Relaxed structures from a DFT study of P on Ge's site next to interstitial O in Ge (Fd-3m); at the measured lattice

They can include metastable forms, forms that only their symmetry keeps from distorting, and reference structures, such as a clean host or a free molecule. Many lattices were held, and may come from another functional. Learned potentials proposed many of the starting structures, and made any amorphous part.

A supercell with the defect (215 Ge, 1 O and 1 P atoms, charge +1), relaxed in r2SCAN:
217
Lattice="-16.9712 0.0001 0 -0.0001 16.9732 0 0 0 -16.9735" pbc="T T T"
Ge -16.254 0.717 -16.259
Ge -10.578 0.738 -16.257
Ge -4.958 0.709 -16.266
Ge -13.434 3.541 -16.264
Ge -7.781 3.548 -16.267
Ge -2.126 3.527 -16.27
Ge -16.271 6.347 -16.273
Ge -4.966 6.344 -16.269
Ge -10.622 6.374 -16.267
Ge -2.184 9.144 -16.324
Ge -13.459 9.228 -16.266
Ge -7.793 9.188 -16.268
Ge -10.6 12.032 -16.255
Ge -4.974 12.021 -16.266
Ge -7.782 14.857 -16.265
Ge -2.12 14.867 -16.273
Ge -13.355 14.933 -16.237
Ge -15.988 12.299 -15.99
Ge -6.361 2.137 -14.856
Ge -0.705 2.126 -14.852
Ge -14.848 4.951 -14.851
Ge -9.198 4.965 -14.86
Ge -3.524 4.958 -14.86
Ge -12.041 7.792 -14.864
Ge -6.365 7.78 -14.865
Ge -0.685 7.806 -14.888
Ge -3.529 10.625 -14.877
Ge -3.545 16.268 -14.855
Ge -12.011 2.137 -14.848
Ge -9.191 10.611 -14.848
Ge -6.376 13.444 -14.848
Ge -11.988 13.461 -14.832
Ge -0.738 13.504 -14.786
Ge -14.833 16.292 -14.838
Ge -9.178 16.282 -14.846
Ge -14.742 10.644 -14.729
Ge -2.113 6.389 -13.457
Ge -4.94 9.189 -13.455
Ge -13.424 0.726 -13.423
Ge -7.765 0.718 -13.432
Ge -2.115 0.699 -13.444
Ge -16.265 3.539 -13.435
Ge -4.937 3.541 -13.444
Ge -10.602 3.551 -13.433
Ge -13.441 6.373 -13.442
Ge -7.776 6.366 -13.445
Ge -16.263 9.22 -13.438
Ge -10.615 9.196 -13.445
Ge -7.779 12.022 -13.431
Ge -2.12 12.011 -13.424
Ge -16.24 14.887 -13.4
Ge -10.583 14.87 -13.42
Ge -4.955 14.851 -13.437
Ge -13.347 12.058 -13.348
Ge -14.843 2.139 -12.015
Ge -9.187 2.131 -12.024
Ge -3.529 2.117 -12.036
Ge -6.362 4.948 -12.037
Ge -12.021 4.966 -12.026
Ge -0.704 4.964 -12.035
Ge -14.852 7.791 -12.034
Ge -9.196 7.78 -12.04
Ge -3.531 7.784 -12.032
Ge -11.966 10.611 -11.973
Ge -6.354 10.609 -12.035
Ge -0.7 10.613 -12.006
Ge -9.176 13.445 -12.01
Ge -3.545 13.432 -12.026
Ge -14.832 13.454 -11.996
Ge -12.01 16.28 -12.013
Ge -6.353 16.274 -12.017
Ge -0.7 16.284 -12.006
Ge -16.253 0.716 -10.6
Ge -10.598 0.717 -10.599
Ge -4.936 0.707 -10.605
Ge -7.773 3.538 -10.61
Ge -2.122 3.536 -10.625
Ge -13.43 3.551 -10.602
Ge -16.261 6.371 -10.617
Ge -10.605 6.372 -10.612
Ge -4.953 6.361 -10.624
Ge -13.434 9.199 -10.611
Ge -7.783 9.191 -10.624
Ge -2.126 9.193 -10.607
Ge -16.254 12.029 -10.598
Ge -10.572 12.033 -10.572
Ge -4.956 12.019 -10.605
Ge -2.117 14.841 -10.618
Ge -13.423 14.868 -10.588
Ge -7.765 14.855 -10.597
Ge -12.019 2.131 -9.19
Ge -6.362 2.116 -9.2
Ge -0.711 2.116 -9.203
Ge -9.195 4.95 -9.202
Ge -3.541 4.943 -9.211
Ge -14.851 4.961 -9.194
Ge -12.024 7.781 -9.2
Ge -6.373 7.774 -9.213
Ge -0.711 7.773 -9.204
Ge -14.841 10.61 -9.191
Ge -9.175 10.605 -9.177
Ge -3.542 10.606 -9.198
Ge -12.009 13.445 -9.18
Ge -6.357 13.435 -9.18
Ge -0.705 13.44 -9.193
Ge -14.842 16.279 -9.181
Ge -9.185 16.268 -9.188
Ge -3.527 16.254 -9.198
Ge -13.428 0.715 -7.766
Ge -7.771 0.703 -7.775
Ge -2.119 0.691 -7.778
Ge -16.263 3.521 -7.796
Ge -10.606 3.538 -7.776
Ge -4.952 3.526 -7.786
Ge -13.434 6.369 -7.778
Ge -7.788 6.361 -7.787
Ge -2.128 6.351 -7.797
Ge -16.266 9.186 -7.792
Ge -10.622 9.194 -7.775
Ge -4.966 9.185 -7.797
Ge -13.431 12.024 -7.776
Ge -7.773 12.021 -7.762
Ge -2.124 12.018 -7.787
Ge -4.937 14.845 -7.772
Ge -16.263 14.854 -7.78
Ge -10.598 14.855 -7.764
Ge -14.847 2.128 -6.36
Ge -9.194 2.115 -6.368
Ge -3.54 2.105 -6.373
Ge -6.374 4.941 -6.375
Ge -0.72 4.916 -6.401
Ge -12.024 4.952 -6.366
Ge -14.855 7.781 -6.37
Ge -9.207 7.775 -6.372
Ge -3.562 7.758 -6.4
Ge -12.034 10.608 -6.352
Ge -6.368 10.592 -6.367
Ge -0.71 10.599 -6.381
Ge -14.845 13.443 -6.372
Ge -9.192 13.432 -6.35
Ge -3.523 13.429 -6.358
Ge -12.015 16.269 -6.354
Ge -6.36 16.253 -6.366
Ge -0.701 16.255 -6.354
Ge -7.787 3.526 -4.951
Ge -2.129 3.517 -4.963
Ge -16.259 6.307 -5.006
Ge -4.965 6.352 -4.962
Ge -7.798 9.188 -4.957
Ge -2.146 9.168 -5
Ge -16.267 12.018 -4.971
Ge -4.96 12.015 -4.964
Ge -16.258 0.703 -4.948
Ge -10.6 0.702 -4.94
Ge -4.95 0.69 -4.95
Ge -13.431 3.538 -4.944
Ge -10.622 6.367 -4.947
Ge -13.462 9.196 -4.929
Ge -10.62 12.022 -4.94
Ge -7.77 14.841 -4.943
Ge -2.113 14.832 -4.926
Ge -13.439 14.851 -4.947
Ge -3.562 4.917 -3.558
Ge -0.774 7.668 -3.649
Ge -6.391 7.762 -3.555
Ge -3.57 10.558 -3.575
Ge -12.018 2.121 -3.536
Ge -6.372 2.104 -3.541
Ge -0.709 2.114 -3.545
Ge -14.853 4.948 -3.535
Ge -9.206 4.945 -3.542
Ge -12.034 7.786 -3.531
Ge -14.894 10.619 -3.515
Ge -9.205 10.605 -3.537
Ge -12.041 13.431 -3.529
Ge -6.359 13.423 -3.531
Ge -0.678 13.408 -3.516
Ge -14.845 16.265 -3.531
Ge -9.191 16.25 -3.534
Ge -3.528 16.257 -3.53
Ge -16.348 9.059 -2.26
Ge -2.162 11.969 -2.158
Ge -13.429 0.71 -2.116
Ge -7.78 0.691 -2.118
Ge -2.124 0.709 -2.121
Ge -16.267 3.524 -2.13
Ge -10.619 3.541 -2.117
Ge -4.967 3.518 -2.127
Ge -2.148 6.316 -2.145
Ge -13.462 6.387 -2.116
Ge -7.797 6.357 -2.125
Ge -10.622 9.199 -2.117
Ge -4.991 9.175 -2.139
Ge -13.454 12.023 -2.093
Ge -7.791 12.018 -2.123
Ge -10.615 14.844 -2.118
Ge -4.934 14.831 -2.12
Ge -16.26 14.858 -2.101
P -0.884 10.353 -0.946
Ge -3.586 7.73 -0.758
Ge -14.843 2.128 -0.709
Ge -9.18 2.136 -0.71
Ge -3.543 2.118 -0.711
Ge -6.374 4.945 -0.719
Ge -0.712 4.936 -0.718
Ge -12.035 4.965 -0.709
Ge -14.897 7.806 -0.699
Ge -9.206 7.78 -0.714
Ge -12.019 10.622 -0.696
Ge -6.38 10.602 -0.712
Ge -9.192 13.442 -0.706
Ge -3.524 13.411 -0.686
Ge -14.752 13.553 -0.686
Ge -11.971 16.313 -0.707
Ge -6.353 16.254 -0.707
Ge -0.7 16.284 -0.704
O -16.674 11.038 -0.174
